Relaxed structures: Ba3Hf on amorphous HfO2

The learned potential PET-MAD made the oxide and the electrode by melting and quenching. DFT then relaxed the atoms toward forces of 0.1 eV/Å.

A periodic stack of oxide and electrode (Ba17Hf48O84), relaxed in r2SCAN:
149
Lattice="10.5 0 0 0 10.5 0 0 0 26.1309" pbc="T T T"
O 3.722 1.371 0.011
O 8.639 2.766 0.099
O 10.483 9.97 0.104
Hf 5.354 0.208 0.221
Hf 4.083 5.553 0.316
O 7.319 9.714 0.527
Hf 7.009 6.582 0.919
O 1.128 2.108 0.997
O 0.389 7.537 1.032
O 4.817 9.321 1.501
O 0.538 4.582 1.646
O 5.761 5.318 1.626
O 3.466 4.172 1.651
O 2.1 9.784 1.706
O 3.562 6.777 1.914
O 9.016 0.515 1.959
O 6.091 1.095 2.025
O 8.566 6.063 2.131
Hf 0.124 9.368 2.105
Hf 1.946 3.263 2.485
Hf 10.493 6.291 2.516
Hf 7.068 9.684 2.548
O 6.567 7.708 2.602
Hf 3.527 8.655 2.857
O 8.95 8.485 3.01
O 2.973 1.705 3.414
Hf 4.484 5.399 3.361
O 1.124 7.786 3.54
Hf 4.975 1.496 3.623
Hf 9.173 1.379 3.785
O 5.146 3.454 3.793
O 0.243 0 3.867
O 0.473 2.75 3.926
O 5.327 9.915 3.947
O 2.562 4.71 4.044
Hf 7.836 6.955 4.054
O 8.147 3.043 4.241
O 7.796 0.086 4.309
O 4.162 7.197 4.343
O 6.483 5.533 4.365
O 9.585 5.813 4.505
O 2.706 9.747 4.536
Hf 1.642 1.065 4.903
Hf 9.711 3.925 5.351
O 5.816 1.613 5.516
Hf 6.403 3.759 5.482
O 6.929 8.058 5.521
Hf 1.338 8.493 5.464
Hf 6.443 10.059 5.825
O 9.953 1.642 5.879
O 4.618 4.848 6.013
Hf 2.604 4.291 6.061
O 2.573 2.338 6.236
Hf 4.749 7.345 6.326
O 9.996 8.525 6.328
O 1.326 10.326 6.526
O 8.21 4.128 6.619
O 0.686 4.521 6.587
O 2.56 7.474 6.637
O 4.989 9.23 7.019
Hf 9.751 10.43 6.982
O 7.764 0.072 7.241
Ba 8.861 6.529 7.672
Ba 3.32 0.433 8.07
Hf 4.868 4.963 8.188
Ba 7.48 2.45 8.665
Hf 2.533 6.629 8.662
Ba 1.044 3.236 9.114
Ba 5.62 8.184 9.834
Hf 3.527 5.262 10.937
Ba 9.997 9.733 10.879
Hf 0.593 5.95 11.029
Ba 7.345 5.032 11.703
Hf 2.48 7.88 11.685
Ba 4.172 1.967 12.555
Ba 10.331 2.906 13.395
Hf 2.249 5.517 13.448
Ba 9.735 7.188 14.168
Ba 5.089 7.37 14.181
Ba 1.931 9.815 15.077
Ba 4.602 2.31 17.181
Ba 1.608 5.658 17.437
Ba 9.422 2.258 17.678
Ba 6.764 6.141 18.103
O 8.689 0.099 19.115
O 5.185 0.673 19.228
O 0.479 4.127 19.24
Ba 3.821 8.794 19.241
O 0.71 1.219 19.281
O 3.39 2.916 19.404
O 6.597 8.49 19.572
Hf 6.952 10.402 19.968
Hf 10.413 10.008 20.067
Hf 1.596 2.692 20.195
O 4.998 6.612 20.236
Hf 9.614 5.111 20.336
O 7.601 5.66 20.708
Hf 4.565 1.848 20.85
O 1.766 9.419 20.838
O 9.059 3.345 21.119
O 5.202 3.887 21.1
O 9.812 8.361 21.133
O 6.674 1.571 21.206
O 2.232 5.787 21.339
Hf 6.655 7.399 21.341
O 2.682 1.374 21.356
Hf 7.144 3.601 21.664
Hf 4.171 5.548 21.705
O 9.938 0.435 21.841
Hf 1.203 7.503 21.802
O 7.247 9.555 21.865
O 4.661 10.405 21.897
O 0.954 3.213 22.101
O 10.237 5.856 22.164
Hf 2.676 10.178 22.54
O 3.141 8.136 22.589
O 5.297 6.843 22.834
Hf 9.882 2.16 22.919
O 7.976 7.331 22.86
Hf 9.157 9.025 23.007
O 5.06 2.131 23.125
Hf 6.413 0.54 23.212
O 3.378 4.342 23.178
O 7.817 2.319 23.28
O 7.234 4.72 23.321
O 0.75 9.021 23.332
Hf 1.37 4.893 23.39
O 2.421 1.096 23.989
O 9.816 3.952 23.977
Hf 8.934 5.936 23.983
O 8.271 10.419 24.123
Hf 4.275 7.955 24.327
Hf 3.673 2.74 24.452
O 5.32 9.739 24.475
O 9.482 7.802 24.676
O 10.441 1.583 24.824
Hf 7.082 3.498 24.991
O 1.929 3.663 25.076
O 0.331 5.682 25.118
O 2.916 6.562 25.109
Hf 1.012 7.714 25.076
O 2.653 9.172 25.113
O 6.615 1.462 25.306
O 5.11 3.944 25.401
O 7.905 5.336 25.674
O 5.462 6.992 25.722
Hf 1.79 0.471 25.894
Hf 0.078 3.576 25.947
Hf 8.723 0.688 25.987

A periodic stack of oxide and electrode (Ba17Hf48O84), relaxed in r2SCAN:
149
Lattice="10.5 0 0 0 10.5 0 0 0 26.5338" pbc="T T T"
Hf 5.649 2.873 0.064
Hf 7.966 6.361 0.073
O 1.201 1.04 0.16
O 0.261 7.247 0.2
O 8.583 8.365 0.448
O 7.566 1.94 0.483
O 4.713 1.135 0.633
Hf 8.106 10.44 0.748
Hf 2.346 7.437 0.799
O 3.857 8.883 0.751
O 1.486 5.301 0.946
O 3.946 3.353 1.411
Hf 5.417 8.01 1.593
O 9.942 10.004 1.627
O 6.612 6.39 1.715
O 3.947 6.521 1.72
O 6.65 9.569 1.748
O 9.046 5.996 1.835
O 10.002 2.911 1.892
O 6.266 3.62 1.929
O 2.591 0.287 2.115
Hf 0.658 1.148 2.102
Hf 10.039 7.918 2.09
Hf 8.032 2.712 2.326
O 1.501 8.403 2.463
Hf 0.703 4.555 2.568
Hf 4.441 4.806 2.65
Hf 3.958 1.663 2.655
O 8.131 0.857 2.878
O 1.811 2.686 2.956
O 2.547 5.005 3.453
Hf 7.626 6.133 3.484
O 0.298 6.396 3.573
O 8.551 8.135 3.566
O 5.702 8.161 3.64
O 5.383 0.564 3.671
O 8.282 4.218 3.696
O 0.559 0.468 3.993
Hf 7.11 9.828 3.951
O 4.302 3.254 4.15
O 5.714 5.49 4.186
Hf 2.129 9.541 4.259
O 3.077 1.028 4.543
O 2.929 7.516 4.653
O 0.478 4.116 4.837
Hf 2.2 2.891 5.03
Hf 1.7 6.025 5.092
O 8.439 6.141 5.381
O 9.113 2.154 5.495
Hf 4.886 7.859 5.461
Hf 8.985 4.076 5.615
Hf 9.475 7.903 5.584
O 0.67 9.143 5.593
Hf 4.857 0.62 5.699
O 6.903 0.607 5.739
Hf 5.057 4.329 5.848
O 3.646 9.484 5.756
Hf 10.286 0.654 5.956
O 2.859 4.552 6.086
O 6.978 4.036 6.325
O 1.363 1.78 6.498
O 0.397 6.601 6.503
O 4.612 2.405 6.686
O 4.948 6.253 6.682
Hf 7.477 9.639 7.042
O 9.173 0.224 7.591
Ba 7.3 6.246 7.998
Ba 7.358 2.24 8.174
Ba 0.426 5.618 8.802
Ba 3.244 2.201 8.872
Ba 3.889 7.386 9.017
Ba 9.715 9.577 9.819
Hf 6.183 9.979 10.259
Hf 7.661 4.67 11.131
Hf 6.552 7.339 11.525
Hf 6.228 2.29 11.647
Hf 4.902 4.921 11.676
Ba 3.255 9.934 11.947
Ba 10.147 2.444 12.211
Ba 10.391 6.728 12.748
Ba 7.221 10.059 13.904
Ba 7.292 4.71 14.427
Ba 3.668 2.661 14.624
Ba 3.909 7.08 14.629
Ba 6.172 4.83 18.51
Ba 1.787 4.65 18.643
Ba 8.768 8.142 19.031
O 8.468 5.591 19.458
Ba 2.647 9.029 19.514
O 2.218 2.332 19.841
O 7.509 10.33 19.851
O 9.331 2.651 20.04
O 4.594 0.127 20.092
Hf 4.16 1.982 20.179
O 6.128 2.663 20.328
O 0.707 0.096 20.483
O 2.353 6.35 20.552
O 4.706 8.053 20.692
Hf 7.816 1.498 20.842
O 5.169 5.139 20.795
Hf 9.076 4.546 20.935
Hf 0.611 2.072 21.006
O 0.547 4.371 20.971
Hf 6.09 9.42 21.085
O 9.928 7.786 21.438
Hf 3.987 6.532 21.734
O 9.395 0.962 22.143
O 4.093 2.559 22.131
O 7.766 3.409 22.133
Hf 1.01 6.3 22.118
O 1.951 8.595 22.094
Hf 5.7 3.837 22.159
Hf 0.145 9.625 22.153
O 6.755 0.602 22.352
O 1.294 2.178 22.85
O 9.132 5.525 22.758
Hf 8.307 7.447 22.787
O 6.536 8.514 22.839
O 4.07 4.865 23.124
O 6.495 5.36 23.435
O 9.035 9.236 23.434
O 1.482 4.896 23.513
O 4.429 7.379 23.623
Hf 2.815 3.274 23.823
Hf 7.965 0.943 24.014
O 0.889 10.07 23.988
O 0.544 7.286 24.074
Hf 2.509 8.231 24.054
O 9.292 2.513 24.335
Hf 8.079 4.163 24.266
O 6.689 2.561 24.468
Hf 5.731 8.823 24.645
O 3.972 9.657 24.702
Hf 0.587 1.545 24.835
O 2.822 1.489 24.823
O 8.284 7.296 24.791
Hf 4.941 5.667 24.857
Hf 10.092 8.722 25.306
O 1.259 3.416 25.378
O 4.292 3.831 25.351
Hf 0.866 5.374 25.448
O 6.921 10.252 25.359
O 9.41 0.232 25.536
O 2.832 6.518 25.47
O 9.334 5.039 25.648
O 6.707 4.804 25.905
O 5.839 7.342 26.004
O 1.735 8.965 25.957
Hf 3.057 0.159 26.364

A periodic stack of oxide and electrode (Ba17Hf48O84), relaxed in r2SCAN:
149
Lattice="10.5 0 0 0 10.5 0 0 0 25.5132" pbc="T T T"
O 1.342 0.339 0.023
Hf 8.441 6.721 0.02
Hf 1.279 4.107 0.338
O 7.866 2.794 0.537
Hf 6.224 9.299 0.807
O 10.041 5.849 0.992
O 4.771 2.404 1.132
O 2.127 5.93 1.089
O 10.424 2.791 1.231
O 7.43 5.394 1.214
O 2.286 8.61 1.184
O 4.264 10.23 1.218
Hf 0.061 0.602 1.526
O 4.696 6.101 1.528
O 10.054 9.045 1.514
O 7.618 7.838 1.636
Hf 6.622 1.648 1.669
Hf 0.765 7.418 1.844
O 2.47 3.567 1.911
Hf 8.758 4.019 2
O 7.519 10.313 2.108
O 1.778 0.593 2.627
O 5.379 8.405 2.648
Hf 6.384 6.465 2.708
Hf 3.555 9.142 2.744
Hf 3.227 5.283 2.854
Hf 3.588 1.983 3.04
O 8.133 2.344 3.041
O 5.501 1.145 3.299
O 2.442 7.428 3.323
Hf 8.604 9.001 3.252
O 4.49 3.777 3.36
O 9.868 0.184 3.566
O 9.848 4.614 3.592
O 7.212 4.727 3.602
O 10.312 7.597 3.606
O 4.9 6.041 4.221
O 7.707 7.336 4.194
O 3.489 10.434 4.332
O 1.918 5.18 4.389
O 2.151 2.432 4.563
Hf 1.274 0.406 4.716
Hf 8.511 1.633 4.882
Hf 5.66 3.932 4.956
Hf 8.545 5.547 5.035
O 7.615 10.263 4.959
Hf 1.316 7.138 5.095
Hf 5.476 0.436 5.226
Hf 0.567 3.811 5.211
O 10.425 1.72 5.537
O 6.664 2.239 5.551
O 1.168 9.104 5.575
O 8.957 3.656 5.804
O 10.381 5.963 5.918
O 5.379 8.843 6.027
O 6.747 5.499 6.109
Hf 4.995 6.93 6.097
O 3.007 7.038 6.312
Hf 3.27 2.408 6.404
O 4.436 4.107 6.559
O 4.538 0.943 6.932
O 1.539 3.623 6.935
Ba 7.683 8.948 7.509
Ba 3.004 9.462 7.609
Ba 0.13 1.834 8.22
Ba 6.734 3.939 8.286
Ba 2.567 5.384 8.45
Ba 4.703 1.004 10.842
Ba 4.947 7.172 11.24
Ba 1.561 3.33 11.749
Ba 8.337 1.079 11.958
Hf 5.153 3.96 12.452
Ba 8.605 5.6 12.51
Ba 1.452 8.965 13.015
Hf 3.701 2.143 14.181
Hf 2.971 4.959 14.333
Hf 6.621 2.863 14.739
Hf 5.768 5.612 14.736
Ba 5.728 9.68 14.867
Ba 0.088 2.747 15.319
Hf 4.404 3.767 16.719
Ba 8.861 5.912 17.111
Ba 3.247 7.01 17.275
Ba 2.399 0.692 17.442
Ba 8.508 10.204 17.894
O 4.411 4.78 18.601
O 0.917 6.066 18.693
O 9.48 4.008 18.99
O 7.189 5.703 19.142
O 0.48 9.65 19.064
O 0.972 2.097 19.251
O 9.005 7.767 19.349
O 6.653 2.462 19.491
Hf 0.964 4.113 19.472
O 5.173 7.529 19.451
Hf 0.498 7.729 19.678
Hf 4.648 2.901 19.763
Hf 4.43 9.389 19.879
Hf 7.832 4.076 20.019
O 6.572 9.624 20.001
O 8.942 0.883 20.161
Hf 7.169 7.484 20.19
O 2.761 7.678 20.184
Hf 4.261 5.856 20.404
Hf 0.489 0.629 20.486
O 2.849 4.026 20.492
O 2.553 10.296 20.598
O 4.871 1.005 20.774
Hf 7.128 0.988 20.944
O 5.527 4.322 21.027
O 0.506 4.609 21.416
O 8.28 5.417 21.521
O 5.873 6.609 21.674
O 0.468 7.443 21.696
O 1.485 1.826 22.031
O 7.495 2.873 22.003
O 7.698 8.241 22.115
Hf 3.352 0.835 22.223
O 3.104 5.981 22.211
Hf 2.419 8.006 22.248
O 4.392 8.944 22.166
O 10.211 10.351 22.331
O 3.807 2.802 22.627
Hf 2.204 4.101 22.596
O 7.413 0.321 22.849
Hf 6.613 4.77 22.79
Hf 9.918 5.866 22.759
Hf 5.894 7.983 23.187
O 2.103 9.905 23.19
Hf 8.874 9.338 23.419
O 9.634 2.608 23.71
Hf 0.49 1.206 23.813
O 0.797 5.037 23.95
O 8.241 5.406 24.007
Hf 7.81 1.953 24.142
O 6.079 3.261 24.101
O 5.556 6.138 24.075
O 9.736 7.561 24.078
O 4.026 0.725 24.172
O 2.559 7.649 24.252
O 1.885 2.672 24.501
Hf 4.26 2.67 24.735
O 3.354 4.547 24.681
O 7.332 8.444 24.704
O 9.309 0.314 24.842
O 4.808 8.402 25.011
Hf 2.981 9.627 25.067
Hf 3.846 6.399 25.235
O 6.547 0.61 25.425

A periodic stack of oxide and electrode (Ba17Hf48O84), relaxed in r2SCAN:
149
Lattice="10.5 0 0 0 10.5 0 0 0 26.1443" pbc="T T T"
Hf 5.627 4.609 0.061
O 8.766 8.913 0.087
O 9.558 0.72 0.224
O 4.557 0.443 0.315
Hf 3.364 7.218 0.541
Hf 3.262 2.073 0.582
Hf 7.319 7.572 0.584
O 8.617 3.007 0.988
O 1.562 1.126 1.147
O 7.046 0.229 1.27
O 9.202 6.784 1.27
O 4.195 5.52 1.391
O 1.644 6.519 1.411
O 5.346 7.783 1.358
O 5.515 2.999 1.515
O 6.894 5.512 1.617
O 3.164 8.987 1.621
O 0.538 9.427 1.64
Hf 8.934 4.899 1.929
Hf 5.079 9.786 1.909
Hf 9.089 9.767 1.976
Hf 7.224 2.058 2.091
O 2.86 3.389 2.152
O 7.54 8.476 2.498
O 3.687 0.963 2.555
O 0.237 4.184 2.617
Hf 1.987 10.279 2.829
Hf 2.079 5.205 2.917
O 8.918 0.961 3.08
Hf 5.423 5.923 3.108
O 8.232 3.461 3.412
Hf 4.162 2.742 3.667
O 3.583 6.553 3.683
O 6.171 1.682 3.846
Hf 10.18 2.647 3.857
O 8.71 5.986 3.872
O 9.679 8.99 3.878
O 4.966 9.559 3.895
O 0.841 1.031 4.109
O 5.614 4.24 4.189
Hf 7.949 7.806 4.414
O 2.212 9.016 4.425
O 0.97 6.174 4.477
O 2.897 4.121 4.606
O 6.037 7.161 4.562
Hf 9.278 0.044 5.14
O 3.885 1.517 5.223
Hf 7.168 3.16 5.221
Hf 3.983 8.036 5.178
O 0.253 3.708 5.422
O 7.472 9.736 5.373
Hf 5.534 0.335 5.471
O 8.893 1.98 5.468
Hf 0.879 8.052 5.627
Hf 9.739 5.453 5.674
O 9.2 7.446 6.023
Hf 2.504 5.544 6.115
O 7.958 4.601 6.337
O 0.095 9.854 6.427
O 6.362 1.905 6.527
O 4.592 9.448 6.546
O 4.203 6.47 6.581
Ba 1.812 1.734 6.707
O 0.717 6.145 6.988
Ba 6.046 5.451 8.058
Ba 7.966 1.907 8.644
Ba 9.402 8.656 8.639
Ba 3.673 8.642 8.753
Ba 1.041 5.226 9.807
Hf 10.425 2.029 11.075
Ba 4.532 2.42 11.582
Hf 8.414 4.041 11.598
Ba 6.186 8.449 12.339
Hf 8.068 1.28 12.517
Ba 0.827 9.469 12.572
Hf 10.174 3.106 13.692
Hf 7.25 3.445 14.268
Ba 3.248 5.6 14.339
Hf 5.979 0.945 14.495
Ba 9.065 6.411 14.579
Ba 2.654 1.357 15.558
Ba 8.976 0.596 16.173
Ba 1.774 8.204 17.746
Ba 6.056 8.274 17.925
Ba 5.358 4.112 18.034
Ba 10.123 3.947 18.092
O 8.827 1.539 18.727
O 0.044 8.954 19.601
Hf 10.212 0.392 19.833
O 7.715 4.242 19.774
O 3.222 4.074 20.042
O 5.598 2.32 20.122
O 3.038 7.845 20.129
Hf 7.633 2.275 20.205
O 0.61 5.566 20.163
O 5.414 5.973 20.283
O 5.784 9.302 20.321
O 8.194 7.626 20.509
Hf 10.204 7.291 20.741
Hf 3.477 5.942 20.81
O 8.382 0.212 20.855
O 3.127 0.607 20.892
O 9.752 2.708 20.974
Hf 3.881 2.533 21.091
Hf 7.24 5.761 21.063
Hf 3.977 9.266 21.225
O 0.425 0.493 21.712
Hf 7.253 9.138 21.709
Hf 0.333 4.233 21.757
O 9.287 5.591 22.009
O 7.366 2.11 22.265
O 0.638 7.894 22.296
O 1.906 2.928 22.499
O 2.066 5.511 22.497
O 4.003 7.201 22.471
O 4.387 3.903 22.587
O 6.979 7.273 22.621
O 6.906 4.672 22.701
Hf 9.236 1.343 22.767
O 5.456 9.342 22.847
Hf 2.01 0.898 22.923
O 2.791 9.493 22.938
O 4.223 1.418 23.054
O 8.323 10.036 23.339
Hf 5.963 2.827 23.54
Hf 2.142 7.554 23.495
O 9.745 3.517 23.6
Hf 8.433 5.188 24.021
Hf 5.514 7.354 23.987
Hf 2.851 4.308 24.127
O 0.327 1.012 24.184
O 9.441 6.833 24.402
Hf 4.557 10.354 24.482
O 6.225 1.065 24.611
O 4.451 5.73 24.87
O 2.632 0.583 24.963
O 7.035 3.73 25.024
O 1.946 6.06 25.005
O 3.841 8.293 24.962
Hf 7.857 0.049 25.23
O 6.88 6.237 25.245
O 1.154 8.445 25.221
O 6.372 8.865 25.249
O 4.327 3.232 25.26
O 1.691 3.177 25.404
Hf 10.019 2.713 25.534
Hf 0.115 6.757 25.943
Hf 0.89 10.344 25.869
O 9.761 4.792 25.95

A periodic stack of oxide and electrode (Ba17Hf48O84), relaxed in r2SCAN:
149
Lattice="10.5 0 0 0 10.5 0 0 0 26.0309" pbc="T T T"
Hf 5.424 3.382 0.125
Hf 0.802 0.953 0.18
Hf 1.808 4.081 0.343
O 7.858 4.858 0.582
Hf 10.072 8.09 0.574
Hf 7.506 0.654 0.729
O 9.438 1.549 0.874
O 0.866 9.652 1.085
O 10.361 4.283 1.156
O 8.711 9.43 1.34
O 5.599 1.56 1.474
O 6.581 6.845 1.648
O 1.187 7.173 1.565
O 3.539 9.68 1.687
O 6.289 9.674 1.711
O 1.427 2.126 1.77
O 5.527 4.269 1.966
O 9.263 6.945 2.142
O 2.229 4.687 2.242
O 7.693 2.869 2.371
Hf 7.326 5.095 2.506
Hf 9.645 2.721 2.687
Hf 7.631 8.251 2.661
Hf 1.932 8.762 2.724
Hf 0.437 5.718 2.838
Hf 4.97 10.197 3.14
Hf 5.645 2.675 3.275
O 3.85 1.38 3.433
Hf 2.496 2.937 3.451
O 9.141 4.711 3.48
O 1.046 10.089 3.893
O 0.634 3.536 4.027
O 3.576 8.876 4.026
O 7.349 6.468 4.095
O 1.294 7.078 4.138
O 9.118 1.498 4.213
O 4.18 3.835 4.18
O 6.103 8.674 4.173
O 6.293 0.988 4.293
O 8.723 8.929 4.293
O 6.899 3.745 4.627
Hf 9.98 10.371 5.065
Hf 4.522 7.507 5.314
Hf 8.329 5.192 5.395
O 2.446 2.587 5.505
Hf 7.349 1.98 5.793
Hf 7.434 8.552 5.846
O 10.298 5.442 5.882
O 4.766 5.715 6.094
Ba 2.753 0.106 6.236
Hf 0.617 3.264 6.257
Hf 4.027 3.846 6.29
Hf 1.054 7.074 6.258
O 0.273 1.211 6.433
O 8.748 3.382 6.444
O 2.918 7.817 6.444
O 0.161 8.855 6.434
O 8.069 10.459 6.424
O 5.563 2.461 6.711
O 8.017 6.818 6.655
O 5.572 8.494 6.656
Ba 9.797 10.459 8.543
Ba 9.121 5.248 8.659
Ba 4.552 7.057 8.674
Hf 2.016 4.539 8.755
Ba 5.182 1.848 9.373
Ba 1.314 2.083 11.084
Hf 3.722 4.515 11.095
Ba 1.058 7.149 11.425
Ba 7.842 3.923 12.23
Hf 4.581 2.862 13.13
Ba 5 6.87 13.41
Ba 7.39 0.195 14.19
Ba 2.217 10.447 14.371
Ba 1.905 4.26 14.799
Hf 4.76 1.994 15.767
Ba 7.093 4.484 16.321
Ba 9.591 7.868 17.434
Hf 6.468 1.01 17.91
Ba 3.873 8.887 17.971
Ba 10.009 1.603 18.549
Hf 3.9 2.004 18.63
Ba 2.922 5.42 18.685
O 6.933 5.17 18.778
O 0.127 6.182 19.326
O 1.078 9.472 19.265
O 5.061 7.107 19.525
O 7.116 0.149 19.687
O 1.838 2.041 19.657
Hf 6.718 3.495 19.838
O 8.869 3.515 19.826
O 4.41 3.673 19.962
Hf 6.952 6.741 20.023
O 9.057 8.28 20.013
O 2.577 7.311 20.263
Hf 0.684 7.816 20.503
Hf 2.106 0.155 20.584
Hf 5.232 0.476 20.752
Hf 10.018 4.804 20.753
O 3.811 9.55 20.775
O 1.78 4.667 20.954
Hf 8.266 9.721 21.111
Hf 2.97 3.006 21.232
O 9.704 0.675 21.312
O 6.41 8.396 21.314
Hf 4.264 7.577 21.402
O 8.259 5.757 21.608
O 6.865 3.051 21.886
O 1.247 9.235 21.947
O 0.104 6.498 22.081
O 4.546 1.683 22.269
O 0.057 3.598 22.327
O 6.776 0.19 22.379
O 1.981 1.354 22.373
Hf 6.418 4.956 22.619
O 4.602 5.886 22.648
O 8.575 8.658 22.847
Hf 10.416 1.649 22.892
O 2.452 7.101 23.06
O 2.797 3.676 23.184
Hf 1.472 5.233 23.169
O 4.572 8.626 23.209
Hf 9.047 6.733 23.496
O 6.82 6.91 23.597
Hf 6.586 8.942 23.589
Hf 6.767 1.803 23.66
O 8.778 2.272 23.858
Hf 1.595 9.074 23.923
Hf 3.525 1.944 23.991
O 5.418 3.324 24.049
O 7.854 4.913 24.169
O 0.214 0.173 24.336
O 10.311 5.22 24.439
Hf 3.96 6.788 24.466
O 0.255 7.906 24.634
O 5.09 0.808 24.772
O 7.383 10.387 24.96
O 2.613 0.328 25.057
O 0.719 2.769 25.117
O 2.417 5.482 25.085
Hf 9.122 3.753 25.331
O 2.961 8.343 25.348
O 8.532 7.428 25.424
O 5.57 8.169 25.439
O 5.109 5.4 25.524
O 7.206 2.47 25.678
Hf 6.852 6.407 25.711
O 3.461 2.919 25.936
Hf 4.293 9.74 25.882

A periodic stack of oxide and electrode (Ba17Hf48O84), relaxed in r2SCAN:
149
Lattice="10.5 0 0 0 10.5 0 0 0 25.7999" pbc="T T T"
O 10.037 0.152 0.009
Hf 3.256 1.842 0.208
O 10.371 5.648 0.34
Hf 5.642 10.219 0.542
Hf 6.391 2.992 0.626
O 4.488 8.472 0.832
O 8.427 3.858 0.947
Hf 5.704 6.423 1.085
O 7.267 9.17 1.077
O 3.736 5.917 1.155
O 9.79 8.281 1.203
Hf 0.246 3.696 1.414
O 4.953 1.578 1.452
O 2.303 3.083 1.451
O 2.431 0.389 1.64
O 1.912 8.299 1.618
Hf 0.427 10.005 1.721
O 7.713 6.434 1.881
O 5.863 4.634 2.141
Hf 0.487 6.616 2.096
O 0.098 1.783 2.297
O 7.027 2.467 2.645
Hf 2.934 4.714 2.617
Hf 8.214 8.393 2.654
O 5.466 10.033 2.687
O 9.074 10.207 2.747
Hf 7.827 4.372 2.934
O 9.832 4.975 2.92
Hf 3.702 8.934 2.879
O 5.014 7.421 3.234
Hf 2.002 1.743 3.3
Hf 5.595 1.36 3.535
O 3.713 2.904 3.669
O 1.561 5.913 3.761
O 9.83 7.592 3.824
O 0.835 10.407 3.787
Hf 9.44 1.215 4.076
O 3.647 0.311 4.219
O 8.921 3.181 4.414
O 3.972 5.359 4.396
O 2.405 8.353 4.376
O 7.34 5.51 4.525
O 7.351 8.39 4.502
O 7.399 0.712 4.66
Hf 0.378 4.227 4.662
O 0.796 2.255 4.944
Hf 5.602 6.486 5.087
Hf 8.714 6.831 5.432
O 5.29 2.015 5.473
Hf 2.517 6.62 5.477
Hf 0.722 9.22 5.535
Hf 3.912 3.613 5.678
O 9.64 0.251 5.848
O 2.026 4.573 5.997
Hf 7.642 9.745 6.013
O 9.719 5.272 6.122
Hf 3.993 0.436 6.216
O 4.216 7.339 6.263
O 5.347 4.734 6.398
O 9.289 8.446 6.483
O 7.014 7.048 6.614
O 1.151 7.489 6.567
O 2.085 10.208 6.576
Ba 7.458 3.459 6.663
O 5.712 9.951 6.72
O 3.287 2.135 6.992
Ba 0.872 1.763 7.649
Ba 10.215 6.672 8.53
Ba 5.422 7.749 8.452
Ba 9.292 1.173 11.637
Ba 7.333 4.508 11.861
Ba 1.216 8.498 11.902
Ba 1.704 4.084 12.004
Ba 6.933 8.668 12.924
Hf 9.723 6.189 13.93
Ba 2.081 0.493 14.725
Hf 9.688 3.609 14.911
Hf 9.104 0.873 15.178
Ba 2.572 6.592 15.155
Hf 9.662 8.564 15.213
Ba 5.892 2.133 15.325
Ba 6.65 5.594 16.052
Hf 9.858 5.934 17.012
Ba 6.519 9.721 17.497
Hf 8.715 2.79 17.583
Ba 1.991 3.084 17.662
O 6.669 2.855 17.813
Ba 10.458 9.454 18.519
O 9.863 6.762 19.043
O 9.792 2.051 19.093
O 1.772 0.738 19.349
O 6.087 5.295 19.279
Ba 4.205 7.061 19.265
O 4.154 2.34 19.533
Hf 7.871 6.302 19.47
O 6.847 7.99 19.515
O 4.638 9.658 19.529
Hf 5.857 3.364 19.554
O 7.141 0.257 19.794
O 1.287 3.708 20.142
Hf 3.517 0.575 20.294
Hf 0.403 5.699 20.543
Hf 0.546 1.8 20.607
O 7.401 2.994 20.726
O 9.858 10.403 20.898
O 8.906 5.245 20.967
Hf 6.19 9.409 20.955
O 2.636 6.005 21.082
Hf 8.204 1.143 21.227
O 2.656 9.465 21.522
O 0.565 7.566 21.59
Hf 2.714 3.927 21.733
O 2.402 1.798 21.792
O 4.69 4.013 21.805
O 4.819 7.879 22.015
O 4.831 0.407 22.129
O 7.667 8.339 22.108
O 9.88 2.283 22.305
O 0.758 4.72 22.327
Hf 2.608 7.649 22.376
Hf 9.765 8.937 22.403
Hf 7.958 3.979 22.506
O 6.657 5.569 22.889
O 0.758 10.213 23.168
Hf 2.96 0.1 23.288
Hf 6.253 7.488 23.426
Hf 6.47 0.943 23.502
O 8.691 0.098 23.56
O 2.852 4.22 23.722
O 6.459 3.043 23.766
Hf 4.988 4.508 23.858
O 9.154 4.803 23.93
Hf 10.427 1.294 24.124
O 1.799 6.673 24.104
O 3.034 8.792 24.115
O 9.573 8.022 24.169
Hf 0.824 4.886 24.254
O 6.456 9.449 24.378
O 1.977 1.344 24.557
O 4.662 6.541 24.593
O 4.402 0.545 24.818
O 0.337 3.101 25.187
O 7.28 7.26 25.245
Hf 8.512 9.263 25.236
O 4.537 3.31 25.489
O 6.449 4.93 25.546
O 7.012 1.179 25.636
Hf 8.418 5.647 25.579
Hf 2.921 7.361 25.68
